Relaxed surfaces of TiTa2O6 (P42/mnm)

Miller indices refer to the conventional cell with roughly a = 4.8 Å, c = 9.0 Å. A slab's termination, or an adsorbate's site, needn't be the most stable one. Unless it was free, the lattice is the bulk crystal's, which may come from another functional.

A (110) slab (96 O, 32 Ta and 16 Ti atoms), relaxed in r2SCAN:
144
Lattice="11.3148 0 0 -3.1956 10.8663 0 0 0 27.8582" pbc="T T F"
O 0.003 0.003 7.513
O 8.893 1.837 7.543
O 6.502 3.629 7.528
O 4.063 5.436 7.513
O 1.638 7.27 7.543
O -0.753 9.062 7.528
O 2.504 0.718 8.624
Ta 10.091 0.934 8.631
O -0.045 2.625 8.642
O 4.098 2.844 8.626
Ta 5.331 4.497 8.646
O 1.552 4.757 8.643
O 6.563 6.151 8.624
Ta 2.836 6.367 8.631
O 4.015 8.058 8.641
O 8.158 8.277 8.626
Ta -1.924 9.93 8.646
O 5.612 10.19 8.643
O 6.409 1.011 8.714
Ti 7.701 2.723 8.686
O 8.974 4.443 8.722
O -0.846 6.444 8.714
Ti 0.446 8.157 8.686
O 1.719 9.876 8.722
Ti 2.031 2.735 8.889
Ti 6.091 8.169 8.889
Ta 4.42 0.941 9.095
Ta -0.36 4.524 9.129
Ta 8.48 6.374 9.095
Ta 3.7 9.957 9.129
O 0.015 0.046 10.085
O 8.949 1.763 10.145
O 6.418 3.663 10.127
O 4.075 5.479 10.085
O 1.694 7.197 10.145
O -0.838 9.096 10.127
O 2.02 2.734 10.769
O 6.079 8.168 10.769
O 4.448 0.919 10.922
O 8.507 6.352 10.922
O -0.399 4.554 10.961
O 3.661 9.987 10.961
Ti 0.042 0.058 12.04
Ti 4.102 5.491 12.04
O 2.162 0.163 12.146
Ta 8.923 1.757 12.131
O 4.454 3.383 12.142
O 6.221 5.596 12.146
Ta 1.668 7.19 12.131
O 8.513 8.816 12.142
O 6.905 1.666 12.181
O -0.461 2.12 12.179
Ta 6.421 3.637 12.202
O 8.462 3.739 12.186
O 1.981 5.236 12.174
O -0.35 7.099 12.181
O 3.598 7.554 12.179
Ta -0.834 9.07 12.202
O 1.207 9.172 12.186
O 6.041 10.669 12.174
Ta 3.071 1.927 12.317
Ta 0.972 3.496 12.342
Ta 7.131 7.36 12.317
Ta 5.032 8.929 12.342
Ti 5.596 0.021 12.45
Ti 9.656 5.454 12.45
O 4.447 0.945 13.679
O -0.33 4.51 13.705
O 8.506 6.379 13.679
O 3.73 9.944 13.705
O 2.018 2.697 13.876
O 6.078 8.13 13.876
O 0.035 0.021 13.982
O 4.095 5.454 13.982
O 8.921 1.772 14.179
O 6.443 3.641 14.153
O 1.666 7.205 14.179
O -0.812 9.074 14.153
Ti 7.772 2.697 15.409
Ti 0.517 8.13 15.409
Ta 10.297 0.791 15.541
Ta 5.141 4.655 15.516
Ta 3.042 6.224 15.541
Ta -2.114 10.088 15.516
O 2.515 0.597 15.679
Ta 4.445 0.961 15.727
O 6.463 1.052 15.677
O -0.108 2.555 15.712
O 4.132 2.915 15.684
O 8.966 4.412 15.672
Ta -0.308 4.514 15.656
O 1.659 4.768 15.717
O 6.574 6.031 15.679
Ta 8.505 6.394 15.727
O -0.792 6.485 15.677
O 3.951 7.988 15.712
O 8.192 8.348 15.684
O 1.711 9.845 15.672
Ta 3.751 9.947 15.656
O 5.719 10.201 15.717
Ti 2.011 2.66 15.818
Ti 6.07 8.093 15.818
O 8.92 1.799 16.937
O 6.512 3.597 16.897
O 1.665 7.232 16.937
O -0.743 9.03 16.897
O 4.093 5.417 17.089
O -3.162 10.85 17.089
O 4.419 0.954 17.713
O -0.305 4.488 17.731
O 8.479 6.387 17.713
O 3.755 9.921 17.731
O 2.038 2.671 17.773
O 6.098 8.105 17.773
Ta 6.473 3.627 18.729
Ta -0.783 9.06 18.729
Ta 8.948 1.777 18.764
Ta 1.693 7.21 18.764
Ti 4.082 5.415 18.969
Ti -3.173 10.849 18.969
O 6.959 1.707 19.145
O 8.454 3.708 19.136
O -0.296 7.14 19.145
O 1.199 9.141 19.136
O 2.098 0.093 19.217
Ta 3.277 1.784 19.227
O -0.45 2 19.234
O 4.561 3.394 19.215
Ta 0.782 3.654 19.212
O 2.015 5.307 19.233
Ti -1.588 5.427 19.173
O 6.158 5.526 19.217
Ta 7.336 7.217 19.227
O 3.609 7.433 19.234
O 8.62 8.827 19.215
Ta 4.841 9.087 19.212
O 6.074 10.74 19.233
Ti 2.471 10.861 19.173
O 4.475 0.881 20.315
O 2.05 2.715 20.346
O -0.389 4.522 20.33
O 8.534 6.314 20.315
O 6.11 8.148 20.346
O 3.67 9.955 20.33

A (100) slab (72 O, 24 Ta and 12 Ti atoms), relaxed in r2SCAN:
108
Lattice="9.5874 0 0 -4.7799 9.0641 0 0 0 28.8646" pbc="T T F"
O 0.598 1.615 7.453
O 5.391 1.615 7.453
O 0.557 4.53 7.542
O 5.351 4.53 7.542
O 0.602 7.446 7.452
O 5.396 7.446 7.452
Ti 4.821 -0.001 8.301
Ti -4.753 9.063 8.301
Ta 0.113 2.989 8.626
Ta 4.907 2.989 8.626
Ta 0.117 6.072 8.626
Ta 4.911 6.072 8.626
O 3.705 1.574 9.322
O 8.499 1.574 9.322
O -1.081 7.486 9.324
O 3.713 7.486 9.324
O -1.07 4.532 9.402
O 3.723 4.532 9.402
O -3.48 9.063 9.756
O 1.314 9.063 9.756
O 1.437 2.976 9.903
O 6.231 2.976 9.903
O 1.441 6.086 9.903
O 6.235 6.086 9.903
Ta 2.443 1.293 10.855
Ta 7.236 1.293 10.855
Ta -2.343 7.767 10.856
Ta 2.451 7.767 10.856
Ti -2.337 4.53 10.951
Ti 2.457 4.53 10.951
O -1.325 2.954 11.811
O 3.469 2.954 11.811
O -1.325 6.105 11.817
O 3.469 6.105 11.817
O -1.148 9.061 11.873
O 3.646 9.061 11.873
O 1.092 1.63 12.283
O 5.886 1.63 12.283
O 1.002 4.532 12.312
O 5.795 4.532 12.312
O -3.696 7.428 12.282
O 1.098 7.428 12.282
Ta 0.01 2.951 13.206
Ta 4.804 2.951 13.206
Ta 0.014 6.11 13.206
Ta 4.808 6.11 13.206
Ti -4.602 9.062 13.221
Ti 0.192 9.062 13.221
O 3.935 1.535 14.233
O 8.729 1.535 14.233
O -0.798 4.531 14.181
O 3.995 4.531 14.181
O -0.849 7.529 14.237
O 3.945 7.529 14.237
O 1.541 2.997 14.628
O 6.335 2.997 14.628
O 1.545 6.067 14.631
O 6.339 6.067 14.631
O -3.188 9.063 14.683
O 1.605 9.063 14.683
Ti -2.212 4.53 15.643
Ti 2.582 4.53 15.643
Ta 2.404 1.578 15.658
Ta 7.198 1.578 15.658
Ta -2.38 7.483 15.658
Ta 2.414 7.483 15.658
O 3.392 0 16.553
O 8.185 0 16.553
O -1.306 2.896 16.583
O 3.488 2.896 16.583
O -1.298 6.162 16.582
O 3.496 6.162 16.582
O 1.065 1.573 17.048
O 5.859 1.573 17.048
O 1.242 4.529 16.991
O 6.035 4.529 16.991
O -3.715 7.486 17.054
O 1.079 7.486 17.054
Ti -4.727 9.062 17.913
Ti 0.067 9.062 17.913
Ta 0.047 3.235 18.008
Ta 4.841 3.235 18.008
Ta 0.053 5.825 18.01
Ta 4.846 5.825 18.01
O 3.831 1.554 18.962
O 8.625 1.554 18.962
O -0.953 7.508 18.961
O 3.841 7.508 18.961
O -1.09 4.531 19.109
O 3.704 4.531 19.109
O 1.32 0 19.462
O 6.113 0 19.462
O 1.309 2.954 19.54
O 6.103 2.954 19.54
O 1.315 6.106 19.543
O 6.109 6.106 19.543
Ta 2.507 1.54 20.238
Ta 7.301 1.54 20.238
Ta -2.277 7.521 20.238
Ta 2.517 7.521 20.238
Ti -2.363 4.531 20.564
Ti 2.431 4.531 20.564
O -1.833 9.062 21.323
O 2.961 9.062 21.323
O 2.992 2.914 21.413
O 7.786 2.914 21.413
O -1.792 6.147 21.412
O 3.001 6.147 21.411
